Relaxed structures from a DFT study of the midpoint of the slip by 1/6[11-2] on (111) in a random fcc Cu0.917Ag0.083 alloy

They can include metastable forms and reference structures, such as a clean host or a free molecule. Learned potentials proposed many of the starting structures, and made any amorphous part.

The alloy (Ag6Cu66), relaxed in r2SCAN with the slip held at 50% of its length:
72
Lattice="7.699 -4.445 0 0 8.89 0 -0.6416 0.3704 12.6304" pbc="T T T"
Cu 4.471 -1.13 1.088
Ag 5.75 1.134 1.148
Cu 5.83 5.511 1.139
Cu 3.155 5.559 1.125
Cu 7.095 -1.163 1.213
Cu 0.667 1.091 1.202
Cu 7.097 3.347 1.214
Cu 1.91 3.358 1.229
Cu 4.436 3.423 1.22
Cu 0.671 5.539 1.228
Cu 3.154 1.186 1.277
Cu 1.918 7.739 1.285
Ag 4.473 6.271 3.232
Cu 7.133 -2.625 3.25
Cu 0.658 -0.378 3.295
Cu 3.217 -0.327 3.281
Cu 5.804 -0.321 3.297
Cu 1.919 1.855 3.303
Cu 4.468 1.88 3.348
Cu 7.075 1.875 3.338
Cu 3.149 4.026 3.315
Cu 5.792 4.014 3.276
Cu 0.622 4.085 3.3
Cu 1.868 6.287 3.325
Cu 1.963 0.351 5.323
Cu 0.723 2.652 5.332
Cu 7.045 4.725 5.316
Ag 5.83 -1.857 5.445
Cu 4.482 0.398 5.388
Cu 7.102 0.442 5.399
Cu 3.2 2.577 5.412
Cu 5.763 2.577 5.399
Cu 4.456 4.728 5.415
Cu 1.933 4.838 5.396
Cu 3.162 7.048 5.422
Cu 0.649 7.054 5.41
Ag 0.649 1.105 7.417
Cu 4.481 -1.103 7.531
Cu 7.101 -0.986 7.518
Cu 3.259 1.104 7.47
Cu 5.77 1.112 7.471
Cu 4.471 3.304 7.49
Cu 7.017 3.276 7.478
Cu 1.959 3.398 7.487
Cu 5.687 5.474 7.509
Cu 0.661 5.588 7.491
Cu 3.205 5.562 7.484
Cu 1.947 7.736 7.484
Cu 3.196 -0.374 9.524
Ag 7.048 -2.58 9.644
Cu 5.757 -0.32 9.56
Cu 7.056 1.821 9.565
Cu 2.008 1.921 9.576
Cu 4.49 1.856 9.557
Cu 5.745 4.025 9.562
Cu 0.685 4.13 9.596
Cu 3.225 4.096 9.579
Cu 1.923 6.292 9.583
Cu 4.437 6.302 9.576
Cu 0.615 8.41 9.578
Cu 4.518 0.353 11.556
Cu 5.808 2.611 11.584
Cu 3.217 6.977 11.626
Cu 5.715 -1.808 11.724
Ag 1.905 0.375 11.707
Cu 7.05 0.368 11.684
Cu 3.26 2.637 11.694
Cu 1.936 4.794 11.668
Cu 4.489 4.809 11.654
Cu 6.976 4.795 11.736
Cu 0.625 6.967 11.705
Cu 0.633 2.674 11.753

The alloy (Ag6Cu66), relaxed in r2SCAN with the slip held at 50% of its length:
72
Lattice="7.699 -4.445 0 0 8.89 0 0 -0.7408 12.6289" pbc="T T T"
Cu 6.45 -3.693 1.037
Cu 3.795 5.181 1.016
Cu 5.081 -1.539 1.123
Cu 0.017 2.91 1.126
Cu 2.576 2.971 1.131
Cu 5.115 3.05 1.122
Cu 1.31 5.154 1.126
Cu 0.032 7.469 1.133
Cu 2.559 -1.526 1.166
Ag 6.411 0.746 1.177
Cu 1.286 0.764 1.153
Cu 3.821 0.769 1.199
Cu 0.054 0.72 3.222
Ag 5.11 5.155 3.199
Cu 3.846 -1.426 3.283
Cu 6.44 -1.38 3.25
Cu 2.551 0.729 3.288
Cu 3.809 2.876 3.286
Cu 6.427 2.879 3.269
Cu 1.277 2.984 3.261
Cu 2.529 5.198 3.266
Cu 1.292 7.401 3.274
Cu 5.092 0.743 3.389
Cu 0.052 5.209 3.37
Cu 2.603 -0.759 5.315
Cu 1.358 1.548 5.304
Cu 7.685 3.616 5.295
Ag 6.467 -2.967 5.413
Cu 5.124 -0.722 5.398
Cu 3.832 1.465 5.412
Cu 6.406 1.462 5.404
Cu 5.096 3.613 5.397
Cu 2.578 3.734 5.356
Cu 0.046 3.77 5.391
Cu 1.305 5.948 5.399
Cu 3.807 5.935 5.4
Ag 1.289 0 7.393
Cu 5.128 -2.221 7.519
Cu 3.903 -0.009 7.468
Cu 6.411 -0.002 7.473
Cu 5.112 2.188 7.485
Cu 7.661 2.166 7.463
Cu 0.032 2.346 7.501
Cu 2.595 2.293 7.459
Cu 3.846 4.45 7.463
Cu 6.327 4.361 7.492
Cu 1.304 4.481 7.471
Cu 2.599 6.628 7.469
Cu 3.853 -1.485 9.517
Cu 2.652 0.817 9.544
Cu 1.261 7.298 9.542
Ag 7.686 -3.691 9.622
Cu 6.38 -1.432 9.568
Cu 5.132 0.738 9.571
Cu 7.69 0.713 9.557
Cu 6.389 2.902 9.558
Cu 1.329 3.02 9.559
Cu 3.869 2.986 9.557
Cu 2.569 5.187 9.565
Cu 5.074 5.192 9.565
Ag 2.55 -0.738 11.65
Cu 5.146 -0.743 11.63
Cu 6.414 1.489 11.629
Cu 0.008 3.678 11.619
Cu 2.569 3.699 11.631
Cu 5.139 3.716 11.623
Cu 3.852 5.892 11.634
Cu 6.368 -2.923 11.705
Cu 3.894 1.536 11.677
Cu 1.3 1.556 11.715
Cu 7.646 3.648 11.688
Cu 1.248 5.851 11.674

The alloy (Ag6Cu66), relaxed in r2SCAN with the slip held at 50% of its length:
72
Lattice="7.699 -4.445 0 0 8.89 0 0.6416 0.3704 12.6297" pbc="T T T"
Cu 5.078 -1.493 1.069
Cu 7.706 -1.518 1.105
Cu 1.274 0.747 1.126
Cu 3.816 0.77 1.149
Ag 6.415 0.772 1.082
Cu 2.569 2.962 1.119
Cu 5.113 3.035 1.139
Cu 7.74 3.007 1.12
Cu 1.326 5.164 1.099
Cu 3.825 5.165 1.083
Cu 6.422 5.175 1.085
Cu 2.568 7.36 1.145
Cu 7.772 -2.993 3.124
Cu 3.844 -0.709 3.189
Cu 6.422 -0.682 3.182
Cu 2.553 1.477 3.189
Cu 7.725 1.508 3.245
Cu 1.25 3.711 3.175
Cu 3.785 3.651 3.235
Cu 6.464 3.664 3.23
Cu 2.505 5.903 3.216
Cu 1.323 8.136 3.181
Cu 5.103 1.512 3.261
Ag 5.131 5.909 3.256
Cu 0.605 0.269 5.269
Cu 3.242 0.37 5.281
Cu 2.024 2.675 5.275
Ag 7.091 -1.878 5.35
Cu 4.434 -1.812 5.443
Cu 5.771 0.392 5.361
Cu 4.493 2.582 5.393
Cu 7.036 2.555 5.379
Cu 0.705 4.874 5.353
Cu 3.234 4.855 5.37
Cu 1.928 7.055 5.356
Cu 5.745 4.708 5.456
Ag 1.928 1.115 7.364
Cu 4.547 1.095 7.441
Cu 7.058 1.102 7.443
Cu 3.246 3.402 7.449
Cu 0.597 7.726 7.439
Cu 6.975 -3.401 7.487
Cu 3.22 -1.147 7.463
Cu 5.778 -1.112 7.498
Cu 5.759 3.293 7.491
Cu 0.672 3.448 7.461
Cu 1.941 5.592 7.453
Cu 4.486 5.567 7.482
Cu 1.89 -0.479 9.523
Cu 4.491 -0.382 9.494
Cu 7.028 -0.326 9.537
Cu 5.775 1.844 9.546
Cu 3.298 1.924 9.524
Cu 7.027 4.025 9.546
Cu 1.977 4.131 9.538
Cu 0.628 6.271 9.529
Cu 5.718 -2.584 9.569
Ag 0.637 1.869 9.61
Cu 4.512 4.098 9.56
Cu 3.205 6.299 9.563
Cu 4.489 -1.9 11.639
Ag 3.186 0.368 11.622
Cu 5.784 0.36 11.579
Cu 7.053 2.619 11.589
Cu 0.66 4.786 11.58
Cu 3.222 4.814 11.639
Cu 5.777 4.83 11.641
Cu 7.016 -1.824 11.703
Cu 4.539 2.646 11.664
Cu 1.948 2.668 11.702
Cu 8.277 4.775 11.694
Cu 1.882 6.967 11.653

The alloy (Ag6Cu66), relaxed in r2SCAN with the slip held at 50% of its length:
72
Lattice="7.699 -4.445 0 0 8.89 0 -0.6416 0.3704 12.6268" pbc="T T T"
Cu 3.82 5.164 1.043
Cu 5.076 -1.481 1.058
Cu 1.267 0.753 1.129
Cu 3.813 0.771 1.132
Ag 6.419 0.759 1.091
Cu 0.004 2.925 1.119
Cu 2.565 2.963 1.101
Cu 5.109 3.026 1.095
Cu 1.33 5.167 1.085
Cu 6.432 5.173 1.061
Cu 0.048 7.444 1.097
Cu 2.57 7.373 1.134
Cu 1.31 -0.748 3.171
Cu 3.834 -0.692 3.205
Cu 6.44 -0.692 3.241
Cu 0.06 1.464 3.165
Cu 2.571 1.477 3.175
Cu 5.103 1.5 3.236
Cu 3.804 3.648 3.191
Cu 6.431 3.637 3.156
Cu 1.272 3.722 3.165
Cu 0.033 5.947 3.231
Cu 2.513 5.922 3.192
Ag 5.106 5.902 3.184
Cu 1.388 2.283 5.176
Cu 0.003 8.779 5.164
Cu 2.539 0.023 5.275
Cu 5.085 0.04 5.307
Cu 3.856 2.219 5.295
Cu 6.422 2.177 5.273
Cu 5.137 4.342 5.338
Cu 0.069 4.49 5.312
Cu 2.607 4.47 5.263
Cu 1.287 6.667 5.289
Cu 3.761 6.71 5.341
Ag 6.455 -2.223 5.403
Ag 0.671 1.093 7.334
Cu 3.292 1.079 7.419
Cu 5.769 1.134 7.438
Cu 7.003 3.3 7.398
Cu 1.935 3.396 7.403
Cu 1.998 7.718 7.414
Cu 4.54 -1.132 7.453
Cu 7.072 -0.953 7.522
Cu 4.446 3.302 7.463
Cu 3.187 5.545 7.451
Cu 5.646 5.48 7.519
Cu 0.648 5.611 7.453
Cu 3.212 -0.381 9.466
Cu 5.734 -0.321 9.542
Cu 7.042 1.829 9.518
Cu 2.014 1.926 9.493
Cu 4.486 1.85 9.534
Cu 5.744 4.013 9.534
Cu 0.7 4.134 9.539
Cu 3.224 4.099 9.534
Cu 1.925 6.302 9.544
Cu 0.617 8.403 9.485
Ag 7.058 -2.585 9.594
Cu 4.429 6.312 9.557
Cu 7.077 0.342 11.577
Ag 1.898 0.372 11.6
Cu 4.498 0.367 11.573
Cu 3.249 2.648 11.637
Cu 5.771 2.608 11.581
Cu 1.941 4.814 11.618
Cu 4.497 4.829 11.612
Cu 0.606 6.965 11.632
Cu 3.207 6.997 11.62
Cu 5.737 -1.822 11.691
Cu 0.657 2.667 11.694
Cu 6.996 4.767 11.673

The alloy (Ag6Cu66), relaxed in r2SCAN with the slip held at 50% of its length:
72
Lattice="7.699 -4.445 0 0 8.89 0 0 -0.7408 12.6339" pbc="T T T"
Cu 6.438 -3.719 1.038
Cu 5.075 -1.477 1.027
Cu 3.82 5.162 1.02
Cu 2.568 -1.524 1.118
Cu 1.269 0.75 1.119
Cu 3.811 0.776 1.115
Ag 6.416 0.766 1.069
Cu 0.005 2.924 1.105
Cu 2.564 2.963 1.09
Cu 5.11 3.031 1.08
Cu 1.329 5.165 1.072
Cu 0.05 7.442 1.08
Ag 5.113 -2.991 3.145
Cu 6.435 3.64 3.149
Cu 1.302 -0.749 3.162
Cu 3.845 -0.697 3.16
Cu 6.444 -0.693 3.206
Cu 0.068 1.458 3.151
Cu 2.565 1.484 3.167
Cu 5.1 1.504 3.223
Cu 1.269 3.72 3.161
Cu 3.797 3.65 3.18
Cu 2.512 5.92 3.181
Cu 0.029 5.951 3.22
Cu 7.684 -4.541 5.19
Cu 2.597 -0.014 5.195
Cu 1.368 2.297 5.2
Cu 3.802 -2.207 5.304
Cu 5.117 0.025 5.272
Cu 3.836 2.205 5.288
Cu 6.4 2.197 5.269
Cu 5.098 4.349 5.301
Cu 0.05 4.513 5.29
Cu 2.581 4.474 5.265
Cu 1.295 6.682 5.277
Ag 6.48 -2.228 5.355
Cu 2.587 -1.512 7.349
Cu 3.897 0.724 7.35
Ag 1.286 0.764 7.28
Cu 7.662 2.897 7.333
Cu 6.328 -3.808 7.392
Cu 5.124 -1.471 7.418
Cu 6.411 0.734 7.356
Cu 5.114 2.914 7.368
Cu 2.604 3.041 7.368
Cu 1.307 5.225 7.374
Cu 3.853 5.198 7.367
Cu 0.033 3.086 7.457
Cu 3.843 -1.493 9.474
Cu 6.385 -1.436 9.534
Cu 5.129 0.744 9.503
Cu 7.689 0.711 9.493
Cu 2.651 0.811 9.516
Cu 6.387 2.913 9.491
Cu 1.339 3.019 9.541
Cu 3.867 2.989 9.521
Cu 2.569 5.184 9.521
Cu 5.074 5.203 9.534
Cu 1.261 7.305 9.452
Ag 7.692 -3.703 9.598
Ag 2.534 -0.746 11.601
Cu 5.138 -0.738 11.556
Cu 3.893 1.537 11.63
Cu 6.413 1.501 11.554
Cu 0.018 3.678 11.571
Cu 2.584 3.702 11.609
Cu 5.144 3.719 11.593
Cu 1.247 5.853 11.613
Cu 3.849 5.883 11.604
Cu 6.377 -2.93 11.682
Cu 1.298 1.555 11.693
Cu 7.639 3.649 11.663

The alloy (Ag6Cu66), relaxed in r2SCAN with the slip held at 50% of its length:
72
Lattice="7.699 -4.445 0 0 8.89 0 0.6416 0.3704 12.6324" pbc="T T T"
Cu 5.066 -1.47 1.018
Cu 2.553 2.951 1.033
Cu 3.809 5.162 0.987
Cu 6.427 5.172 1.037
Cu 7.717 -1.525 1.081
Cu 1.277 0.752 1.1
Cu 3.818 0.781 1.099
Ag 6.428 0.767 1.063
Cu 5.106 3.029 1.058
Cu 7.749 2.998 1.098
Cu 1.332 5.158 1.07
Cu 2.57 7.373 1.108
Cu 7.766 -2.991 3.133
Cu 2.568 1.485 3.146
Cu 3.792 3.648 3.144
Cu 6.43 3.641 3.145
Cu 1.272 3.711 3.14
Ag 5.099 5.898 3.127
Cu 3.847 -0.691 3.152
Cu 6.448 -0.699 3.187
Cu 5.109 1.505 3.211
Cu 7.731 1.507 3.219
Cu 2.508 5.926 3.17
Cu 1.306 8.146 3.159
Cu 2.598 -0.009 5.19
Cu 1.365 2.282 5.185
Cu 7.683 4.349 5.185
Cu 2.578 4.474 5.234
Ag 6.472 -2.234 5.328
Cu 5.125 0.026 5.257
Cu 7.75 0.064 5.268
Cu 3.843 2.207 5.259
Cu 6.408 2.2 5.272
Cu 5.095 4.35 5.282
Cu 1.293 6.689 5.279
Cu 3.797 6.69 5.295
Ag 1.276 0.737 7.287
Cu 3.904 0.731 7.322
Cu 6.417 0.735 7.348
Cu 2.603 3.033 7.315
Cu 1.306 5.224 7.348
Cu 3.841 5.195 7.339
Cu 5.13 -1.476 7.401
Cu 7.74 -1.357 7.399
Cu 5.114 2.925 7.352
Cu 7.666 2.909 7.363
Cu 6.326 5.096 7.386
Cu 2.583 7.375 7.358
Cu 3.85 -0.757 9.37
Cu 5.135 1.475 9.433
Cu 7.691 1.459 9.436
Cu 2.65 1.561 9.375
Cu 6.37 3.639 9.435
Cu 3.869 3.719 9.428
Cu 1.354 3.767 9.424
Cu 5.054 5.91 9.431
Ag 7.678 -2.95 9.542
Cu 6.385 -0.702 9.464
Cu 2.563 5.939 9.457
Cu 1.286 8.076 9.516
Cu 7.071 2.628 11.547
Cu 4.494 -1.897 11.564
Ag 3.195 0.364 11.571
Cu 5.803 0.396 11.556
Cu 1.882 2.622 11.582
Cu 4.536 2.648 11.589
Cu 0.661 4.791 11.55
Cu 3.2 4.792 11.568
Cu 5.777 4.832 11.57
Cu 1.894 6.958 11.649
Cu 7.021 -1.796 11.703
Cu 0.601 9.214 11.706

The alloy (Ag6Cu66), relaxed in r2SCAN with the slip held at 50% of its length:
72
Lattice="7.6986 -4.4448 0 0 8.8896 0 -0.6416 0.3704 12.6288" pbc="T T T"
Cu 1.983 3.314 1.114
Ag 0.638 5.58 1.14
Cu 7.016 -1.151 1.17
Cu 4.47 -1.141 1.232
Cu 1.933 -1.03 1.173
Cu 0.606 1.136 1.157
Cu 3.243 1.088 1.159
Cu 4.521 3.324 1.207
Cu 3.265 5.555 1.175
Cu 5.751 5.565 1.204
Cu 5.705 1.061 1.315
Cu 7.04 3.449 1.317
Cu 3.258 4.123 3.219
Cu 6.993 -2.614 3.294
Cu 3.242 -0.397 3.284
Cu 5.771 -0.403 3.302
Ag 1.923 1.866 3.288
Cu 4.542 1.864 3.312
Cu 0.563 4.072 3.266
Cu 5.76 4.079 3.329
Cu 4.485 6.297 3.312
Cu 1.954 6.363 3.271
Cu 0.618 8.483 3.308
Cu 7.043 1.857 3.356
Cu 4.516 0.354 5.33
Cu 5.776 -1.856 5.395
Cu 3.24 -1.802 5.404
Cu 1.872 0.297 5.368
Cu 7.007 0.351 5.387
Cu 0.59 2.543 5.447
Cu 3.286 2.608 5.373
Cu 5.777 2.594 5.411
Ag 1.927 4.812 5.368
Cu 4.547 4.842 5.387
Cu 7.045 4.806 5.391
Cu 0.594 7.059 5.403
Ag 3.163 1.069 7.438
Cu 5.83 1.092 7.446
Cu 5.777 -3.318 7.48
Cu 4.524 -1.154 7.489
Cu 7.059 -1.113 7.487
Cu 0.562 1.092 7.492
Cu 1.901 3.348 7.539
Cu 7.037 3.331 7.491
Cu 4.508 3.412 7.455
Cu 0.618 5.551 7.508
Cu 3.238 5.575 7.517
Cu 1.877 7.7 7.48
Cu 7.133 1.852 9.549
Cu 4.5 -2.598 9.584
Cu 7.05 -2.579 9.574
Cu 3.184 -0.459 9.617
Cu 0.648 -0.357 9.551
Cu 5.786 -0.422 9.563
Cu 1.842 1.866 9.613
Ag 4.491 1.85 9.612
Cu 0.645 4.074 9.564
Cu 3.191 4.119 9.585
Cu 5.809 4.152 9.562
Cu 1.944 6.28 9.556
Cu 7.067 0.28 11.579
Cu 1.959 0.391 11.648
Cu 1.908 4.849 11.644
Cu 0.763 7.088 11.576
Cu 3.238 -1.861 11.683
Cu 5.781 -1.894 11.665
Cu -0.581 0.405 11.668
Cu 0.621 2.594 11.659
Cu 3.106 2.655 11.718
Cu 4.455 4.854 11.675
Cu 4.495 0.287 11.758
Ag 5.822 2.609 11.792

The alloy (Ag6Cu66), relaxed in r2SCAN with the slip held at 50% of its length:
72
Lattice="7.6986 -4.4448 0 0 8.8896 0 0 -0.7408 12.6299" pbc="T T T"
Cu 1.261 0.778 1.023
Cu 3.907 0.751 1.047
Cu 6.392 -3.703 1.091
Cu 5.12 -1.518 1.125
Cu 7.659 -1.548 1.084
Cu 2.598 -1.396 1.128
Cu 2.579 2.921 1.127
Ag 1.257 5.214 1.142
Cu 3.88 5.175 1.142
Cu 6.374 0.658 1.203
Cu 5.122 2.983 1.182
Cu 0.022 7.547 1.207
Cu 7.645 -3.724 3.238
Cu 6.415 -1.483 3.243
Ag 2.553 0.751 3.231
Cu 1.216 3.016 3.223
Cu 3.89 3.031 3.249
Cu 3.881 -1.532 3.272
Cu 5.162 0.75 3.285
Cu 6.415 2.947 3.303
Cu 2.606 5.235 3.323
Cu 5.15 5.193 3.281
Cu 1.26 7.335 3.299
Cu 7.659 0.738 3.382
Cu 2.517 -0.812 5.34
Cu 5.163 -0.757 5.302
Cu 3.915 1.489 5.347
Cu 6.428 -2.959 5.356
Cu 7.65 -0.765 5.372
Cu 1.237 1.428 5.413
Cu 6.406 1.49 5.401
Ag 2.561 3.692 5.392
Cu 5.19 3.738 5.367
Cu 7.687 3.7 5.364
Cu 1.232 5.947 5.412
Cu 3.891 5.974 5.404
Ag 3.805 -0.048 7.413
Cu 6.475 -0.019 7.423
Cu 5.139 2.307 7.429
Cu 5.176 -2.262 7.472
Cu 1.205 -0.024 7.471
Cu 0.01 2.22 7.462
Cu 2.539 2.226 7.538
Cu 7.673 2.222 7.478
Cu 1.258 4.439 7.514
Cu 3.879 4.47 7.519
Cu 6.419 4.467 7.454
Cu 2.518 6.587 7.477
Cu 7.695 -3.684 9.548
Cu 6.44 -1.528 9.543
Cu 6.446 3.045 9.532
Cu 0.079 5.185 9.543
Cu 1.286 7.414 9.547
Cu 3.823 -1.576 9.601
Cu 2.485 0.746 9.602
Ag 5.138 0.742 9.573
Cu 1.281 2.963 9.565
Cu 3.832 3.005 9.571
Cu 2.577 5.169 9.571
Cu 5.14 5.185 9.573
Cu 6.409 -2.986 11.638
Cu 7.696 -0.809 11.606
Cu 0.039 -0.673 11.621
Cu 2.592 -0.722 11.637
Cu 1.279 1.509 11.644
Cu 2.577 3.702 11.631
Cu 1.374 5.986 11.619
Cu 5.132 -0.838 11.688
Cu 3.789 1.517 11.695
Cu 5.108 3.733 11.653
Cu 3.853 5.9 11.686
Ag 6.482 1.494 11.754

The alloy (Ag6Cu66), relaxed in r2SCAN with the slip held at 50% of its length:
72
Lattice="7.6986 -4.4448 0 0 8.8896 0 0.6416 0.3704 12.6329" pbc="T T T"
Cu 5.136 -1.506 1.117
Cu 7.677 -1.546 1.124
Cu 2.604 -1.397 1.1
Cu 1.27 0.747 1.067
Cu 3.878 0.746 1.061
Cu 2.57 2.965 1.058
Cu 5.109 2.982 1.137
Ag 1.257 5.208 1.087
Cu 3.891 5.211 1.071
Cu 6.403 5.171 1.101
Cu 6.367 0.674 1.161
Cu 7.708 3.052 1.199
Cu 3.87 3.757 3.092
Cu 7.621 -3.004 3.206
Cu 3.908 -0.763 3.198
Cu 6.428 -0.776 3.198
Ag 2.563 1.498 3.224
Cu 5.19 1.476 3.16
Cu 6.386 3.695 3.233
Cu 5.124 5.926 3.203
Cu 2.585 6.006 3.161
Cu 1.256 8.118 3.223
Cu 7.677 1.486 3.282
Cu 1.245 3.725 3.285
Cu 4.52 2.581 5.243
Cu 5.803 0.364 5.276
Ag 3.223 4.818 5.333
Cu 5.85 4.865 5.348
Cu 4.549 -1.799 5.373
Cu 7.088 -1.84 5.357
Cu 3.14 0.262 5.359
Cu 0.627 0.362 5.366
Cu 7.038 2.603 5.377
Cu 0.593 4.804 5.397
Cu 1.853 7.039 5.363
Cu 1.894 2.55 5.481
Cu 7.061 -3.313 7.45
Ag 4.443 1.082 7.379
Cu 7.113 1.092 7.418
Cu 5.775 3.415 7.39
Cu 3.161 -1.198 7.452
Cu 5.811 -1.145 7.458
Cu 1.843 1.078 7.487
Cu 0.644 3.33 7.485
Cu 3.188 3.354 7.519
Cu 1.911 5.544 7.488
Cu 4.525 5.581 7.491
Cu 0.619 7.766 7.458
Cu 1.926 -0.368 9.538
Cu 7.071 -0.419 9.545
Ag 5.777 1.855 9.548
Cu 4.483 4.118 9.543
Cu 7.092 4.153 9.512
Cu 0.726 6.285 9.522
Cu 3.224 6.282 9.542
Cu 5.783 -2.589 9.559
Cu 4.457 -0.453 9.575
Cu 0.633 1.869 9.562
Cu 3.125 1.863 9.59
Cu 1.925 4.07 9.555
Cu 0.684 0.434 11.635
Cu 3.226 0.396 11.631
Cu 0.632 4.733 11.592
Cu 3.225 4.815 11.588
Cu 5.76 4.847 11.629
Cu 2.021 7.097 11.593
Cu 4.499 -1.864 11.653
Cu 7.051 -1.875 11.655
Cu 5.759 0.284 11.68
Cu 1.914 2.61 11.654
Cu 4.433 2.621 11.673
Ag 7.129 2.604 11.72

The alloy (Ag6Cu66), relaxed in r2SCAN with the slip held at 50% of its length:
72
Lattice="7.6986 -4.4448 0 0 8.8896 0 -0.6416 0.3704 12.6237" pbc="T T T"
Cu 5.137 -1.507 1.104
Cu 2.605 -1.407 1.089
Cu 1.266 0.746 1.051
Cu 3.88 0.741 1.05
Cu -0.03 2.905 1.107
Cu 2.578 2.971 1.053
Cu 5.104 2.978 1.146
Ag 1.267 5.218 1.075
Cu 3.893 5.205 1.086
Cu 6.405 5.174 1.092
Cu 6.363 0.678 1.152
Cu 0.003 7.494 1.157
Cu 3.885 3.77 3.145
Cu 5.138 -2.959 3.193
Cu 3.897 -0.774 3.168
Cu 6.408 -0.76 3.203
Cu -0.063 1.461 3.203
Ag 2.558 1.497 3.194
Cu 5.192 1.473 3.18
Cu 1.2 3.712 3.216
Cu 6.414 3.705 3.198
Cu -0.024 5.932 3.239
Cu 2.598 5.985 3.202
Cu 1.253 8.104 3.175
Cu 2.54 -0.124 5.209
Cu 3.984 2.242 5.219
Cu 3.889 -2.204 5.31
Cu 6.405 -2.211 5.293
Cu 0.015 -0.001 5.288
Cu 5.1 -0.005 5.266
Cu 6.43 2.243 5.278
Ag 2.562 4.426 5.338
Cu -0.1 4.459 5.306
Cu 5.22 4.469 5.257
Cu 1.228 6.684 5.279
Cu 1.208 2.188 5.378
Ag 3.145 1.09 7.324
Cu 5.754 -3.315 7.428
Cu 7.072 -1.132 7.444
Cu 5.872 1.065 7.366
Cu 7.039 3.32 7.426
Cu 4.502 3.416 7.374
Cu 0.67 5.533 7.426
Cu 1.873 7.716 7.43
Cu 4.532 -1.141 7.455
Cu 0.533 1.088 7.481
Cu 3.231 5.602 7.524
Cu 1.872 3.344 7.561
Cu 7.047 -2.571 9.546
Cu 0.639 -0.368 9.519
Cu 5.797 -0.418 9.521
Ag 4.495 1.843 9.5
Cu 7.144 1.839 9.478
Cu 0.635 4.079 9.548
Cu 3.206 4.115 9.543
Cu 5.81 4.154 9.489
Cu 1.933 6.287 9.531
Cu 4.503 -2.585 9.56
Cu 3.171 -0.451 9.552
Cu 1.843 1.852 9.583
Cu 7.098 -4.01 11.611
Cu 5.772 -1.871 11.637
Cu 7.049 0.297 11.575
Cu 1.943 0.389 11.615
Cu 0.634 2.613 11.639
Cu 1.949 4.816 11.577
Cu 4.48 4.848 11.624
Cu 3.215 7.024 11.641
Cu 0.73 7.097 11.568
Cu 4.476 0.282 11.653
Cu 3.154 2.614 11.654
Ag 5.832 2.602 11.685

The alloy (Ag6Cu66), relaxed in r2SCAN with the slip held at 50% of its length:
72
Lattice="7.6986 -4.4448 0 0 8.8896 0 0 -0.7408 12.6323" pbc="T T T"
Cu 1.272 0.747 1.03
Cu 3.884 0.743 1.029
Cu 2.579 2.975 1.028
Ag 1.261 5.223 1.041
Cu 6.404 -3.72 1.081
Cu 5.133 -1.515 1.088
Cu 7.668 -1.544 1.077
Cu 2.604 -1.401 1.062
Cu 6.361 0.674 1.145
Cu 5.107 2.977 1.135
Cu 3.891 5.205 1.061
Cu 0.007 7.498 1.161
Cu 3.891 3.766 3.121
Cu 5.134 -2.962 3.186
Cu 7.639 -2.99 3.18
Cu 1.254 -0.779 3.175
Cu 3.891 -0.767 3.152
Cu 6.413 -0.772 3.173
Ag 2.566 1.494 3.17
Cu 5.189 1.484 3.175
Cu 7.674 1.487 3.231
Cu 1.202 3.702 3.164
Cu 6.406 3.706 3.202
Cu 2.594 5.998 3.159
Cu 2.509 -0.082 5.238
Cu 5.155 -0.017 5.202
Cu 3.933 2.248 5.243
Cu 7.686 -4.453 5.276
Cu 3.887 -2.175 5.276
Cu 6.421 -2.229 5.281
Cu 7.646 -0.023 5.262
Cu 1.236 2.168 5.341
Cu 6.413 2.23 5.281
Ag 2.568 4.448 5.258
Cu 5.194 4.471 5.281
Cu 1.229 6.688 5.272
Cu 2.532 -1.574 7.349
Ag 3.787 0.722 7.295
Cu 6.471 0.741 7.295
Cu 6.422 -3.701 7.391
Cu 5.165 -1.527 7.365
Cu 7.695 -1.476 7.38
Cu 1.205 0.708 7.391
Cu 2.535 2.997 7.423
Cu 5.15 3.018 7.365
Cu 7.686 2.953 7.36
Cu 1.258 5.189 7.38
Cu 3.887 5.2 7.409
Cu 7.697 -3.687 9.543
Cu 3.813 -1.555 9.505
Cu 6.432 -1.561 9.52
Ag 5.151 0.711 9.529
Cu 1.281 2.957 9.52
Cu 3.85 3.017 9.519
Cu 6.447 3.053 9.497
Cu 0.073 5.171 9.485
Cu 2.57 5.179 9.492
Cu 5.136 5.187 9.538
Cu 1.28 7.433 9.492
Cu 2.491 0.761 9.571
Cu 1.375 5.995 11.543
Cu 6.409 -2.994 11.63
Cu 7.685 -0.822 11.557
Cu 0.045 -0.679 11.609
Cu 2.592 -0.716 11.592
Cu 1.277 1.502 11.625
Cu 3.797 1.512 11.646
Cu 2.584 3.711 11.551
Cu 5.117 3.735 11.616
Cu 3.852 5.914 11.615
Cu 5.118 -0.839 11.655
Ag 6.481 1.492 11.699
